Relaxed point defects in Zr3Ta3N (Fd-3m)

Each is one defect in a periodic cell, named by the atoms that it adds and removes. Nearby atoms may have rearranged, and its site needn't be the most stable one. Unless it was free, the lattice is the bulk crystal's, which may come from another functional.

One interstitial Be atom (BeN12Ta36Zr36), relaxed in r2SCAN with the lattice free:
85
Lattice="-6.3238 0 6.3238 0 0 12.6475 0 18.9678 -31.6188" pbc="T T T"
N -0.036 18.914 -25.337
Zr -1.583 17.367 -24.555
Ta -0.006 15.789 -22.132
Ta -3.151 18.954 -22.128
Ta -2.631 16.325 -21.608
Ta -0.525 18.429 -21.613
Zr -1.581 13.389 -20.557
Zr -5.578 17.367 -20.56
Ta -0.53 16.325 -19.507
Ta -2.636 18.429 -19.502
Ta -3.155 15.789 -18.983
Ta -0.01 18.954 -18.987
Ta -5.796 15.248 -18.449
Zr -0.749 14.213 -17.396
Zr -4.742 18.086 -17.396
Zr -1.578 17.367 -16.56
Ta -3.689 15.248 -16.342
Ta -3.163 12.632 -15.816
N -3.125 18.914 -15.778
Ta -0.531 12.115 -15.283
Zr -1.581 15.04 -14.234
Zr -3.907 17.367 -14.231
Zr -4.743 14.213 -13.402
Ta -0.531 10.008 -13.184
Ta -2.63 12.115 -13.184
Ta -3.163 9.49 -12.651
N -6.323 12.635 -12.652
N -3.164 15.782 -12.65
Zr -0.749 7.91 -11.071
Zr -4.742 11.885 -11.072
Zr -2.412 14.213 -11.071
Zr -4.742 16.533 -11.072
Zr -1.581 11.061 -10.246
Ta -3.691 8.955 -10.02
Ta -6.322 9.49 -9.492
N -3.162 12.635 -9.491
N -6.321 15.782 -9.493
Ta -0.53 5.798 -8.96
Zr -4.742 14.213 -8.741
Zr -1.581 8.733 -7.91
Zr -3.917 11.061 -7.91
Zr -4.742 7.91 -7.079
Ta -2.631 5.798 -6.859
Ta -0.006 6.334 -6.335
N -3.162 9.487 -6.328
Ta -6.322 12.632 -6.328
Ta -3.691 13.168 -5.8
Zr -1.581 11.061 -5.574
Zr -2.412 7.91 -4.748
Zr -4.742 10.238 -4.748
Zr -1.583 4.756 -3.912
Ta -5.794 13.168 -3.696
N -3.164 6.341 -3.169
N -6.323 9.487 -3.168
N -0.036 3.209 -3.13
Ta -2.63 10.008 -2.635
Zr -4.743 7.91 -2.417
Zr -1.581 2.428 -1.586
Zr -3.907 4.756 -1.589
Zr -1.581 7.083 -1.586
Zr -5.568 11.061 -1.586
N -3.125 3.209 -0.042
Ta -3.689 6.875 0.522
Ta -5.794 8.955 0.524
Zr -1.578 4.756 0.74
Zr -2.291 1.577 1.576
Zr -4.742 4.037 1.576
Ta -5.796 6.875 2.63
Ta -0.01 3.169 3.167
Ta -3.155 6.334 3.163
Ta -2.636 3.694 3.682
Zr -4.742 1.577 4.027
Zr -1.581 0.727 4.738
Zr -5.578 4.756 4.74
Ta -0.525 3.694 5.793
Ta -3.151 3.169 6.308
N -6.321 6.341 6.321
Ta -3.71 0.512 6.867
Ta -5.775 2.643 6.867
Zr -0.87 1.577 7.9
Zr -4.742 5.589 7.9
Ta -5.775 0.512 8.932
Ta -3.71 2.643 8.932
Zr -4.742 1.577 11.772
Be -4.742 1.577 14.223
